Relaxed structures: amorphous Si65B35 oxynitride with 50% N

A learned potential made each cell by melting and quenching, and DFT then relaxed it at 0 K.

A cell of the glass, with its volume free (B14N30O30Si27), relaxed in r2SCAN+rVV10:
101
Lattice="10.8445 0 0 0 10.8445 0 0 0 10.8445" pbc="T T T"
O 0.005 2.218 -0.001
N 9.851 5.066 0.066
B 2.798 5.977 0.132
O 5.37 8.976 0.128
B 8.988 10.496 0.222
B 9.489 2.101 0.28
N 1.482 5.68 0.572
O 5.967 0.918 0.687
N 4.23 2.746 0.66
O 3.895 5.323 0.755
B 4.724 1.517 1.144
N 8.072 9.893 1.213
B 9.775 4.314 1.269
Si 8.152 8.128 1.267
N 9.072 3.006 1.361
Si 5.335 8.528 1.679
Si 6.846 0.013 1.983
O 9.418 7.489 2.018
N 6.71 7.57 1.996
O 3.914 7.825 1.955
Si 3.494 2.907 2.248
O 1.96 3.437 2.189
Si 1.343 4.989 2.16
N 3.97 1.212 2.331
N 10.489 4.911 2.423
N 5.538 9.973 2.66
O 7.408 1.302 2.758
Si 8.652 2.376 2.911
Si 9.451 6.192 3.03
B 6.62 6.472 2.961
O 2.404 5.832 3.055
Si 3.672 6.843 3.242
O 4.349 3.62 3.401
N 7.808 5.746 3.391
O 2.774 9.731 3.36
Si 4.091 10.711 3.357
N 5.252 6.162 3.454
N 9.814 1.338 3.843
B 0.247 1.069 4.098
N 8.584 3.457 4.216
Si 5.105 4.726 4.328
O 10.222 6.635 4.339
O 3.115 7.698 4.517
B 2.48 8.9 4.49
B 7.781 4.765 4.628
N 1.435 1.26 4.701
O 4.02 0.286 4.937
O 6.477 4.221 4.894
Si 9.34 2.408 5.278
B 1.252 2.597 5.385
O 2.286 3.436 5.378
O 4.147 5.178 5.57
N 1.743 9.487 5.586
Si 2.521 0.176 5.682
Si 9.834 6.58 5.922
N 10.839 2.847 5.994
N 8.336 5.531 5.973
Si 3.224 4.234 6.432
O 0.178 5.58 6.531
N 10.098 8.079 6.554
N 8.682 1.923 6.795
Si 0.717 8.731 6.898
O 4.108 3.024 7.108
N 2.665 0.658 7.249
B 7.716 5.358 7.241
Si 10.212 2.539 7.539
N 6.761 4.269 7.631
O 2.408 4.915 7.613
N 1.871 7.584 7.628
Si 1.193 6.019 7.704
Si 3.213 1.969 7.916
Si 7.823 2.94 7.878
O 0.473 9.834 8.149
O 0.481 1.792 8.395
N 8.293 6.052 8.466
N 9.308 3.547 8.558
O 6.441 8.141 8.635
B 5.977 3.685 8.721
O 3.981 9.091 8.783
Si 2.753 8 9.025
N 6.664 2.396 9.056
N 0.3 5.723 9.122
Si 9.534 5.108 9.195
O 6.291 10.64 9.264
N 4.803 4.084 9.445
Si 7.344 7.044 9.425
Si 5.483 9.221 9.375
N 2.771 2.498 9.485
Si 0.662 9.791 9.747
Si 1.201 1.729 9.84
N 3.384 6.625 9.814
Si 6.922 1.077 10.038
O 1.647 8.563 10.118
B 3.92 3.143 10.164
Si 4.735 5.612 10.182
O 1.531 0.23 10.27
O 6.217 6.181 10.256
B 0.349 5.604 10.546
O 8.265 7.742 10.541
N 8.58 1.012 10.608
O 10.109 9.86 10.628

A cell of the glass, with its volume free (B14N30O30Si27), relaxed in r2SCAN+rVV10:
101
Lattice="10.7336 0 0 0 10.7336 0 0 0 10.7336" pbc="T T T"
O 0.285 6.475 0.054
Si 10.068 2.068 0.252
Si 6.183 5.123 0.279
Si 3.32 5.638 0.369
O 3.073 7.245 0.376
Si 9.662 7.338 0.488
Si 4.081 10.594 0.541
N 6.44 3.378 0.617
Si 2.206 2.007 0.745
N 9.868 8.926 0.697
N 10.512 0.541 0.803
O 3.602 2.928 0.928
B 7.694 3.048 1.016
Si 5.095 2.49 1.443
N 5.174 0.78 1.456
N 8.934 2.778 1.46
O 3.281 9.604 1.541
O 8.875 6.525 1.692
N 6.282 5.865 1.809
Si 3.121 8.033 1.782
O 3.572 5.275 1.965
N 1.682 1.585 2.348
Si 0.232 0.578 2.443
Si 4.807 6.032 2.719
Si 7.608 6.57 2.691
O 4.406 7.603 2.661
O 1.825 7.74 2.712
B 9.084 2.445 2.964
O 5.457 2.584 3.036
O 7.154 8.098 3.021
Si 5.584 0.838 3.187
O 0.633 10.003 3.223
O 7.255 0.876 3.298
N 9.604 1.148 3.356
B 2.611 1.805 3.421
B 8.436 0.345 3.793
O 8.74 3.363 3.856
Si 1.362 8.75 3.876
N 3.725 0.875 4
N 5.355 10.012 4.052
N 10.496 5.424 4.23
O 5.069 5.651 4.249
O 2.682 2.897 4.251
N 7.74 5.776 4.271
Si 6.761 8.99 4.342
B 3.91 10.133 4.292
B 10.608 6.682 4.463
N 8.341 9.879 4.636
Si 9.053 4.733 4.674
N 10.725 8.024 4.7
N 2.698 9.392 4.811
Si 6.325 6.116 5.217
Si 3.436 1.934 5.383
N 6.383 7.847 5.535
Si 9.633 9.163 5.602
N 2.214 1.036 6.236
O 1.034 3.586 6.221
O 9.135 4.356 6.306
Si 1.921 10.081 6.252
N 0.233 9.888 6.475
O 6.402 1.156 6.576
N 4.388 2.58 6.642
N 5.881 5.774 6.812
Si 1.426 2.23 7.135
Si 5.627 7.594 7.063
N 8.961 8.632 7.118
O 8.629 0.933 7.214
B 5.286 1.61 7.241
Si 10.43 3.875 7.152
B 7.38 0.467 7.29
B 4.495 5.728 7.277
N 3.941 7.049 7.332
B 3.6 8.425 7.504
N 4.857 9.137 7.502
O 2.452 9.187 7.512
B 3.587 3.39 7.664
N 10.632 2.23 7.805
O 3.844 4.682 7.826
B 7.774 8.844 7.882
Si 10.455 9.062 7.965
N 7.112 10.077 8.185
O 0.488 7.655 8.329
N 2.436 2.885 8.363
O 7.007 7.653 8.35
Si 9.658 1.041 8.48
O 5.042 1.054 8.483
N 0.148 4.814 8.555
Si 5.428 10.184 8.65
Si 10.599 6.403 9.192
B 7.701 6.7 9.214
N 10.219 10.281 9.176
Si 1.388 3.863 9.397
N 9.014 6.974 9.573
O 9.021 1.903 9.744
O 7.06 5.643 9.776
O 4.908 9.79 10.132
O 2.243 4.951 10.196
O 4.717 5.262 10.401
O 2.859 0.753 10.648
N 0.868 2.808 10.671
B 10.174 10.055 10.732

A cell of the glass, with its volume free (B14N30O30Si27), relaxed in r2SCAN+rVV10:
101
Lattice="10.7445 0 0 0 10.7445 0 0 0 10.7445" pbc="T T T"
B 9.895 9.153 0.188
B 3.958 4.94 0.399
Si 9.001 1.997 0.545
N 2.019 1.952 0.734
Si 0.746 0.67 0.918
N 3.418 8.095 0.973
Si 3.189 9.822 1.126
N 7.951 3.014 1.172
O 9.065 8.904 1.186
O 10.134 1.32 1.541
N 4.281 0.265 1.841
N 3.503 5.235 1.79
O 1.207 6.793 1.935
O 6.996 10.174 1.989
N 1.856 10.601 1.966
Si 2.897 1.341 2.128
Si 2.846 6.839 2.081
O 9.599 6.492 2.305
Si 7.124 3.598 2.407
O 7.149 5.247 2.433
Si 8.101 9.096 2.438
N 5.468 3.143 2.727
B 0.137 6.676 2.781
Si 5.636 10.587 2.762
Si 4.071 4.098 2.989
Si 8.161 6.277 3.113
N 7.29 7.747 3.213
N 2.942 2.668 3.261
O 3.262 7.218 3.615
O 9.142 9.547 3.608
O 5.218 9.322 3.709
O 6.092 1.014 3.766
B 5.49 2.215 3.881
O 7.73 3.246 3.916
O 0.378 6.757 4.135
N 4.456 4.924 4.512
Si 6.212 8.328 4.512
N 8.699 5.742 4.696
Si 3.958 6.505 4.884
Si 3.077 2.423 4.966
N 4.802 2.457 5.187
Si 8.242 4.116 5.156
Si 8.793 9.451 5.185
O 2.534 0.948 5.308
Si 10.011 6.662 5.323
O 7.252 9.094 5.474
N 5.199 7.443 5.634
O 8.929 0.219 5.664
O 1.094 9.945 5.675
B 1.349 0.525 5.831
N 9.537 3.135 5.751
N 2.022 3.608 5.848
Si 5.205 3.961 5.87
N 9.788 8.263 5.979
O 2.974 6.21 6.136
N 6.851 4.358 6.201
Si 0.457 3.114 6.254
Si 9.446 1.495 6.421
N 0.431 1.436 6.454
O 10.675 5.734 6.498
Si 0.414 8.972 6.758
Si 2.789 4.766 6.899
B 7.124 5.226 7.321
O 1.435 7.864 7.261
N 4.245 4.018 7.36
Si 5.246 7.44 7.414
O 8.652 1.503 7.824
O 6.137 8.839 7.841
O 0.075 3.674 7.861
Si 10.089 5.179 7.894
N 8.406 5.203 7.985
N 6.138 6.097 7.971
O 0.141 9.966 8.037
O 2.021 5.416 8.178
Si 2.273 7.047 8.385
N 3.882 7.576 8.587
N 4.323 1.577 8.968
Si 4.54 3.244 8.964
B 8.9 1.631 9.148
B 6.128 8.912 9.141
B 0.279 2.995 9.17
B 8.625 5.745 9.343
B 10.711 9.574 9.317
O 1.587 3.025 9.399
O 6.026 3.833 9.366
N 10.099 5.88 9.45
B 3.83 0.584 9.623
Si 6.15 5.451 9.599
B 0.011 7.136 9.718
O 1.4 7.256 9.749
N 9.987 8.351 9.721
N 9.891 2.506 9.799
O 8.277 0.941 10.153
O 7.618 5.892 10.225
O 3.277 10.293 10.218
N 3.59 3.773 10.393
Si 4.469 7.634 10.357
N 5.82 8.652 10.373
B 2.391 2.921 10.525
N 4.853 5.957 10.568
N 0.12 10.24 10.575

A cell of the glass, with its volume free (B15N31O30Si27), relaxed in r2SCAN+rVV10:
103
Lattice="10.7982 0 0 0 10.7982 0 0 0 10.7982" pbc="T T T"
B 8.073 1.485 0.024
O 6.615 9.87 0.266
N 9.461 1.63 0.365
Si 2.107 6.791 0.429
N 5.934 6.419 0.711
O 2.711 1.646 0.926
Si 4.444 7.152 0.992
Si 10.115 0.191 1.063
O 0.961 7.648 1.238
N 7.39 1.808 1.297
Si 7.512 6.572 1.368
B 8.748 2.375 1.474
O 0.93 3.383 1.537
Si 10.394 4.25 1.505
N 3.227 6.172 1.679
Si 6.292 9.166 1.73
O 4.837 8.487 1.841
O 0.612 0.614 1.902
Si 1.531 1.944 2.037
O 10.325 5.719 2.152
N 7.614 8.106 2.151
N 8.925 10.453 2.203
N 9.143 3.403 2.315
O 7.663 5.343 2.372
Si 7.483 0.647 2.542
Si 0.306 7.064 2.626
O 6.203 10.466 2.676
B 8.2 4.287 3.013
Si 8.79 8.994 3.137
O 2.928 3.958 3.273
Si 2.892 5.602 3.269
N 1.453 6.43 3.637
N 10.221 8.13 3.642
N 1.429 2.134 3.845
O 7.636 1.298 3.998
B 2.178 3.328 4.277
O 7.918 4.136 4.313
N 8.098 9.504 4.643
B 2.049 6.936 4.83
B 0.482 1.706 4.908
N 3.348 6.152 4.923
O 7.575 6.731 5.133
B 10.672 8.068 5.12
Si 8.309 0.376 5.17
N 9.942 0.96 5.349
N 2.161 3.987 5.559
Si 7.784 5.168 5.551
N 1.297 7.929 5.591
Si 8.039 8.183 5.745
O 5.915 2.459 5.841
B 3.167 5.013 5.838
N 0.616 2.359 6.207
N 9.692 8 6.177
O 9.176 4.947 6.335
B 5.949 1.2 6.438
B 10.114 1.89 6.476
O 6.545 4.687 6.464
N 7.348 0.657 6.643
B 1.223 3.583 6.583
O 4.756 0.628 6.807
B 6.026 3.461 6.765
O 7.068 8.609 6.945
O 3.829 4.774 6.986
Si 1.799 8.416 7.215
O 2.958 9.543 7.238
N 9.255 2.468 7.495
B 10.305 7.787 7.478
Si 9.678 4.148 7.665
N 0.635 4.358 7.705
O 4.681 7.663 7.755
Si 8.306 1.138 7.997
N 2.26 6.897 7.962
N 0.349 8.879 8.04
Si 4.003 10.543 7.983
N 5.555 3.151 8.103
O 10.402 6.602 8.136
Si 6.079 8.324 8.175
Si 4.07 4.041 8.442
O 9.341 10.794 8.44
Si 1.028 5.841 8.518
Si 3.722 6.921 8.84
N 5.437 9.864 8.775
O 8.78 4.791 8.863
O 3.1 0.457 9.145
N 6.845 7.093 9.125
Si 10.066 9.548 9.163
N 4.54 5.489 9.262
O 8.856 8.448 9.317
N 3.041 3.17 9.357
N 7.373 1.378 9.515
Si 6.085 2.702 9.623
B 8.12 7.354 9.692
Si 5.975 0.108 9.994
Si 6.051 5.689 9.959
Si 3.344 1.778 10.177
B 9.075 5.178 10.152
O 1.316 5.83 10.152
O 6.592 4.118 10.295
N 5.079 1.516 10.38
N 3.423 7.601 10.424
N 8.521 6.388 10.742
O 10.519 9.973 10.657
O 9.948 4.358 10.764
